Cubic Li3SrScTe4 from first principles

This crystal was modelled from Li3SrGaTe4 (P-43m; itself a randomly generated crystal) by replacing Ga by Sc.

The geometry is from PBE (VASP, 520 eV cutoff) under symmetry constraints. Single-point runs followed with the hybrid PBE0 (VASP). Values from the machine-learned potential SevenNet-0+D3(BJ) and r2SCAN (GPAW) follow a separate relaxation.

Computing times, on virtual CPUs of a shared server
Method | k-points | One run
PBE (VASP) | 4×4×4 | not given
r2SCAN (GPAW) | 4×4×4 | 4.8 min on 2 CPUs
PBE0 (VASP) | 2×2×2 | not given
SevenNet-0+D3(BJ) | n/a | under 1 s on 1 CPU
One run is the wall time to compute the 9-atom cell from scratch, at fixed geometry with those k-points, plus any analysis of its bands, orbitals and charges, which differs between methods.

Spin-orbit coupling is left out of the properties listed below, though the crystal holds Te.

data_Li3SrScTe4
_symmetry_space_group_name_H-M 'P-43m'
_symmetry_Int_Tables_number 215
_cell_length_a 6.771
_cell_length_b 6.771
_cell_length_c 6.771
_cell_angle_alpha 90
_cell_angle_beta 90
_cell_angle_gamma 90
loop_
_atom_site_label
_atom_site_fract_x
_atom_site_fract_y
_atom_site_fract_z
Li1 0 0 0.5
Sc1 0.5 0.5 0.5
Sr1 0 0 0
Te1 0.2616 0.2616 0.7384

Sc has 4 Te at 2.80 Å.

Property | Method and value
Band gap (eV) | PBE gives 1.99, PBE0 gives 3.54, r2SCAN gives 2.36
Formation energy (eV/atom) | PBE gives −0.990, SevenNet-0+D3(BJ) gives −0.951
Volume per atom (Å³) | PBE gives 34.49, SevenNet-0+D3(BJ) gives 32.80, r2SCAN gives 34.28
Mean static permittivity | PBE gives 9.8
Bulk modulus (GPa) | PBE gives 29, SevenNet-0+D3(BJ) gives 28
Harmonic-mean hole mass (m_e) | PBE gives 0.80
Long-wavelength refractive index | PBE gives 2.33

In PBE the gap is nearly direct; the valence edge is mainly Te p; the conduction edge is mainly Sc d.

At 0 K, PBE finds no imaginary vibration at the zone centre.